Relaxed surfaces of InGaAs2 (I-42d)

Miller indices refer to the conventional cell with roughly a = 5.9 Å, c = 11.8 Å. A slab's termination, or an adsorbate's site, needn't be the most stable one. Unless it was free, the lattice is the bulk crystal's, which may come from another functional.

A (116) slab (24 As, 12 Ga and 12 In atoms), relaxed in r2SCAN with the first 16 atoms held:
48
Lattice="8.3411 0 0 0 13.8128 0 0 0 23.6624" pbc="T T F"
In 0 4.96 10.704
Ga 4.171 4.96 10.704
In 2.085 11.866 10.704
Ga 6.256 11.866 10.704
As 1.979 0.659 11.101
As 0.107 7.565 11.101
As 6.362 0.465 11.191
As 4.064 7.372 11.191
Ga 0 1.182 12.471
In 4.171 1.182 12.471
Ga 2.085 8.088 12.471
In 6.256 8.088 12.471
As 4.277 3.787 12.868
As 6.149 10.694 12.868
As 8.234 3.594 12.958
As 2.192 10.501 12.958
As 0.117 1.543 7.319
As 1.968 8.449 7.319
As 4.091 1.338 7.436
As 6.335 8.245 7.436
In 1.275 5.978 7.63
In 0.81 12.884 7.63
Ga 6.957 5.996 7.821
Ga 3.469 12.903 7.821
In 6.307 1.694 8.799
Ga 2.074 1.859 8.813
In 4.12 8.6 8.799
Ga 0.011 8.766 8.813
As 2.211 4.252 9.422
As 6.129 4.344 9.378
As 8.215 11.158 9.422
As 4.298 11.25 9.378
Ga 6.187 4.108 14.299
In 2.118 4.236 14.316
Ga 4.24 11.015 14.299
In 8.309 11.142 14.316
As 0.186 0.037 14.733
As 6.277 6.56 14.71
As 1.9 6.944 14.733
As 4.15 13.466 14.71
Ga 2.325 0.956 15.55
Ga 8.101 7.862 15.55
In 6.225 0.935 15.637
In 4.201 7.841 15.637
As 2.936 3.036 16.593
As 5.438 3.218 16.552
As 7.491 9.943 16.593
As 4.988 10.125 16.552
